Relaxed point defects in Ba2ZrO4 (I4/mmm)

Each is one defect in a periodic cell, named by the atoms that it adds and removes. Nearby atoms may have rearranged, and its site needn't be the most stable one. Unless it was free, the lattice is the bulk crystal's, which may come from another functional.

One interstitial Pd atom (Ba18O36PdZr9, charge +2), loosely relaxed in r2SCAN:
64
Lattice="-6.2947 -6.2947 -6.7371 -6.2947 6.2947 -6.7371 6.2947 -6.2947 -6.7371" pbc="T T T"
O -6.202 -6.118 -18.135
O -4.155 -8.28 -15.633
O -8.425 -4.134 -15.628
Ba -2.11 -10.442 -15.532
Ba -2.114 -6.297 -15.458
O -4.08 -4.167 -15.528
Ba -6.305 -2.1 -15.455
Ba -2.11 -2.035 -15.477
Ba -6.182 -6.203 -15.43
O -2.113 -8.417 -13.52
O -6.274 -4.191 -13.475
Zr -4.195 -4.149 -13.469
Zr -0.028 -4.149 -13.458
O -4.101 -2.059 -13.45
O -0.122 -2.056 -13.461
O -10.505 -0.038 -13.504
Zr -8.406 -0.035 -13.458
O -6.306 -0.037 -13.487
O -4.264 -6.275 -13.443
O 0.038 -6.273 -13.43
O -8.404 -2.148 -13.404
O -2.115 -4.423 -13.142
Ba -2.122 -10.363 -11.574
Ba -2.108 -6.704 -11.463
Ba -6.281 -2.061 -11.505
Ba -10.529 -2.049 -11.509
O 0.015 -8.45 -11.411
O -8.414 -0.041 -11.358
O -4.296 0.18 -11.396
O -4.193 -4.071 -11.308
O -0.073 -4.03 -11.303
Ba -2.097 -1.176 -11.289
Pd -2.13 -3.866 -11.151
O -2.129 -2.786 -9.302
O 2.068 -6.343 -8.897
O -6.359 -1.98 -8.891
O -2.1 -6.462 -8.824
O -6.435 2.124 -8.784
Ba -4.212 -4.259 -8.703
Ba -0.027 -4.26 -8.711
Ba -4.333 0.089 -8.695
Ba -4.213 4.194 -8.719
O -2.113 -0.064 -7.025
O 2.044 -4.166 -6.852
O -4.173 -2.093 -6.902
O -0.053 -2.093 -6.919
Zr -6.285 -6.247 -6.84
Zr 2.065 -6.248 -6.83
O 4.184 -6.13 -6.814
O -6.271 -4.164 -6.842
Zr -6.277 -2.087 -6.817
Zr 2.051 -2.088 -6.824
Zr -2.112 2.087 -6.772
O -2.109 -4.222 -6.683
Zr -2.112 -2.135 -6.702
O -4.247 2.103 -6.711
Ba -4.221 -4.217 -4.764
Ba 0.005 -4.213 -4.765
Ba -4.202 -0.006 -4.789
Ba -0.013 0.002 -4.785
O 2.054 -2.152 -4.68
O -2.109 -1.991 -4.721
O -2.102 1.863 -4.695
O -0.006 -0.042 -2.163

One interstitial Pd atom (Ba18O36PdZr9, charge +4), loosely relaxed in r2SCAN:
64
Lattice="-6.2947 -6.2947 -6.7371 -6.2947 6.2947 -6.7371 6.2947 -6.2947 -6.7371" pbc="T T T"
O -6.212 -6.305 -18.115
O -4.101 -8.33 -15.592
O -4.365 -4.198 -15.624
Ba -2.105 -6.382 -15.536
Ba -10.494 -2.058 -15.505
Ba -6.306 -2.066 -15.502
Ba -2.105 -2.011 -15.537
Zr -4.19 -4.198 -13.68
O -2.1 -4.197 -13.682
O -2.105 -8.373 -13.47
O -8.401 -2.048 -13.538
O -2.105 -0.022 -13.47
O -0.13 -10.492 -13.418
Zr -4.18 -8.367 -13.432
Zr -0.03 -8.366 -13.433
O -4.243 -6.257 -13.43
O 0.035 -6.256 -13.426
O -4.241 -2.138 -13.429
O 0.036 -2.138 -13.427
Zr -4.18 -0.029 -13.432
Zr -0.029 -0.028 -13.434
O -6.259 -4.198 -13.284
Ba -2.105 -6.392 -11.634
Ba -2.102 -2.002 -11.633
Ba -10.446 -2.014 -11.542
Ba -6.356 -2.023 -11.543
O -8.4 0.161 -11.513
O 0.08 -8.385 -11.377
O -8.378 -4.199 -11.353
O -4.291 -0.013 -11.377
O -3.487 -4.196 -10.926
O -0.731 -4.197 -10.918
Pd -2.108 -4.196 -9.375
O -2.104 -6.238 -9.035
O -2.114 -2.157 -9.034
O 2.194 -6.361 -8.855
O -6.399 -2.026 -8.855
O -6.124 2.1 -8.885
Ba -4.199 -0.039 -8.765
Ba -0.012 -0.031 -8.766
O -2.103 2.098 -8.793
Ba -4.861 -4.196 -8.747
Ba 0.641 -4.199 -8.746
Ba 4.19 -4.196 -8.697
O -2.102 -4.198 -7.369
O -0.008 -2.194 -6.852
Zr -6.306 2.098 -6.942
Zr -2.104 -6.29 -6.812
O -4.202 -6.197 -6.848
O -0.007 -6.203 -6.849
O -4.203 -2.199 -6.845
Zr -2.104 -2.105 -6.811
O -2.105 -0.053 -6.801
O 2.211 -4.198 -6.68
Zr -2.106 2.097 -6.722
O -4.241 2.098 -6.523
Ba -4.252 -4.199 -4.797
Ba 0.045 -4.198 -4.8
O -2.106 -2.26 -4.775
Ba -4.15 -0.087 -4.805
Ba -0.061 -0.081 -4.804
Ba 4.189 -4.199 -4.727
O 2.005 -2.09 -4.64
O -0.105 -0.072 -2.117

One interstitial Pd atom (Ba18O36PdZr9), relaxed in r2SCAN:
64
Lattice="-6.2947 -6.2947 -6.7371 -6.2947 6.2947 -6.7371 6.2947 -6.2947 -6.7371" pbc="T T T"
O -6.282 -6.188 -18.119
O -4.218 -8.361 -15.614
O -4.403 -4.197 -15.585
Ba -2.095 -10.49 -15.478
Ba -2.1 -6.372 -15.481
Ba -2.098 -2.023 -15.481
Ba -6.272 -6.219 -15.411
Ba -6.272 -2.171 -15.412
O -2.098 -4.197 -13.956
O -2.098 -8.504 -13.523
O -4.15 -6.311 -13.454
O -0.047 -6.31 -13.454
Zr -4.12 -4.198 -13.485
Zr -0.076 -4.197 -13.485
O -0.047 -2.084 -13.451
O -10.489 -0.02 -13.463
O -6.296 -0.02 -13.461
O -6.279 -4.197 -13.419
O -8.393 -2.113 -13.397
O -4.149 -2.085 -13.45
Zr -8.393 -0.017 -13.449
Ba -6.262 -6.29 -11.504
Ba -6.266 -2.107 -11.504
O 0.012 -8.501 -11.382
O -4.242 -4.198 -11.354
O 0.042 -4.196 -11.354
O -4.207 0.106 -11.381
Ba -2.097 -6.894 -11.344
Pd -2.1 -4.195 -11.334
Ba -2.097 -1.497 -11.342
O -8.394 0.023 -11.345
O 2.078 -6.33 -8.876
O -6.271 -2.064 -8.877
O -2.098 -6.439 -8.788
O -2.096 -1.958 -8.788
O -6.088 2.097 -8.848
O -2.099 2.099 -8.832
Ba -4.112 -4.196 -8.734
Ba -0.085 -4.199 -8.734
Ba -4.216 0.071 -8.675
Ba -4.218 4.122 -8.675
Zr -6.263 -6.274 -6.798
Zr 2.066 -6.275 -6.797
O 4.197 -6.186 -6.787
O -6.239 -4.197 -6.828
O -2.098 -4.197 -6.789
O 2.043 -4.198 -6.83
Zr -6.261 -2.121 -6.799
Zr 2.067 -2.121 -6.797
O -4.194 -2.081 -6.726
Zr -2.097 -2.082 -6.713
O -0.001 -2.082 -6.726
O -2.097 0.014 -6.661
O -4.212 2.097 -6.681
Zr -2.097 2.098 -6.688
Ba 4.196 -4.201 -4.798
Ba -4.229 0.001 -4.768
Ba -4.227 4.189 -4.769
Ba -4.204 -4.198 -4.746
Ba 0.01 -4.198 -4.748
O 2.088 -2.206 -4.645
O -2.096 -2.119 -4.608
O -2.098 2.096 -4.592
O 0.024 -0.036 -2.139

One interstitial Pd atom (Ba18O36PdZr9, charge +1, atomic moments summing to 0.9 μB), loosely relaxed in r2SCAN:
64
Lattice="-6.2947 -6.2947 -6.7371 -6.2947 6.2947 -6.7371 6.2947 -6.2947 -6.7371" pbc="T T T"
O -6.232 -6.315 -18.096
O -4.086 -8.384 -15.587
O -8.368 -4.197 -15.61
O -4.221 -4.198 -15.623
Ba -6.282 -6.296 -15.477
Ba -2.102 -6.309 -15.486
Ba -6.282 -2.098 -15.475
Ba -2.101 -2.085 -15.486
O -4.214 -6.291 -13.494
O -6.301 -4.197 -13.495
Zr -4.207 -4.197 -13.524
O -2.096 -4.197 -13.5
O -8.395 -2.088 -13.53
O -4.214 -2.103 -13.495
O -0.098 -10.492 -13.434
Zr -4.178 -8.362 -13.432
Zr -0.019 -8.363 -13.432
O -2.098 -8.346 -13.403
Zr -4.179 -0.032 -13.433
O -2.098 -0.049 -13.403
Zr -0.02 -0.032 -13.431
Ba -2.099 -6.243 -11.529
Ba -2.1 -2.153 -11.53
Ba -10.457 -2.081 -11.544
Ba -6.338 -2.077 -11.549
O 0.064 -8.372 -11.359
O -4.206 -4.195 -11.413
O 0.042 -4.197 -11.414
O -8.392 -0.07 -11.407
O -4.253 -0.022 -11.359
O -2.099 -6.304 -8.9
O 2.209 -6.304 -8.85
Ba -4.828 -4.198 -8.884
Ba 0.62 -4.196 -8.883
O -6.404 -2.083 -8.852
O -2.095 -2.092 -8.9
O -6.268 2.099 -8.885
Pd -2.105 -4.197 -8.841
Ba 4.192 -4.196 -8.705
Ba -4.213 -0.009 -8.739
Ba -4.214 4.205 -8.739
O -4.206 -6.26 -6.806
O 0.009 -6.262 -6.806
O -4.205 -2.135 -6.806
O 0.009 -2.132 -6.805
O -6.277 0.003 -6.76
O -2.1 -0.012 -6.794
Zr -6.285 2.097 -6.783
O -4.185 2.097 -6.783
Zr -2.099 2.097 -6.778
O -6.277 4.192 -6.759
Zr -2.101 -6.299 -6.745
O 2.19 -4.197 -6.699
Zr -2.1 -2.097 -6.744
O -2.094 -4.198 -6.625
Ba -4.227 -4.199 -4.787
Ba 0.031 -4.199 -4.783
Ba -4.161 -0.021 -4.808
Ba -0.044 -0.024 -4.812
Ba 4.192 -4.198 -4.74
O -2.096 -2.03 -4.671
O 2.042 -2.079 -4.621
O -2.099 2.097 -4.647
O -0.109 -0.018 -2.115

One interstitial Pd atom (Ba18O36PdZr9, charge +3, atomic moments summing to 0.9 μB), loosely relaxed in r2SCAN:
64
Lattice="-6.2947 -6.2947 -6.7371 -6.2947 6.2947 -6.7371 6.2947 -6.2947 -6.7371" pbc="T T T"
O -6.237 -6.335 -18.104
O -4.134 -8.357 -15.57
O -8.141 -4.195 -15.553
O -4.325 -4.198 -15.592
Ba -2.071 -6.338 -15.489
Ba -6.279 -2.08 -15.48
Ba -2.069 -2.056 -15.49
Zr -4.167 -4.199 -13.642
Zr -8.363 -4.197 -13.489
O -2.082 -4.197 -13.544
O -8.405 -2.058 -13.53
O -0.141 -10.492 -13.423
Zr -4.193 -8.363 -13.421
O -2.116 -8.368 -13.418
Zr -0.032 -8.37 -13.424
O -4.186 -6.248 -13.368
O -4.186 -2.149 -13.367
Zr -4.192 -0.034 -13.422
O -2.115 -0.028 -13.419
Zr -0.032 -0.025 -13.426
O -6.207 -4.198 -13.181
Ba -1.996 -6.318 -11.584
Ba -1.991 -2.076 -11.585
Ba -6.382 -1.981 -11.556
O -8.414 0.129 -11.455
O 0.055 -8.354 -11.365
O 0.167 -4.197 -11.427
O -4.285 0.01 -11.354
O -3.335 -4.195 -10.823
Pd -2.401 -4.194 -9.08
O -2.144 -6.172 -8.947
Ba -5.148 -4.199 -8.939
O -2.141 -2.219 -8.947
O -6.469 -2.013 -8.861
O -6.219 2.097 -8.889
O 2.163 -6.334 -8.833
Ba 0.461 -4.198 -8.786
Ba 4.064 -4.196 -8.687
Ba -4.245 -0.013 -8.741
Ba 0.015 -0.018 -8.744
Ba -4.245 4.212 -8.741
O -1.898 -4.196 -7.079
O -4.22 -6.172 -6.855
O -4.22 -2.223 -6.855
O -0.013 -6.339 -6.815
O -0.014 -2.057 -6.815
O -6.256 -0.001 -6.763
O -2.11 -0.041 -6.793
Zr -6.258 2.098 -6.799
O -4.136 2.098 -6.841
O -6.255 4.196 -6.764
Zr -2.128 -6.289 -6.743
O 2.132 -4.199 -6.711
Zr -2.128 -2.105 -6.741
Ba -4.256 -4.198 -4.801
Ba 0.025 -4.199 -4.78
Ba -0.086 -0.122 -4.819
Ba -4.188 0.021 -4.795
Ba -4.188 4.172 -4.795
Ba 4.174 -4.2 -4.721
O -2.12 -2.226 -4.717
O 2.009 -2.115 -4.617
O -2.156 2.097 -4.629
O -0.175 -0.088 -2.126
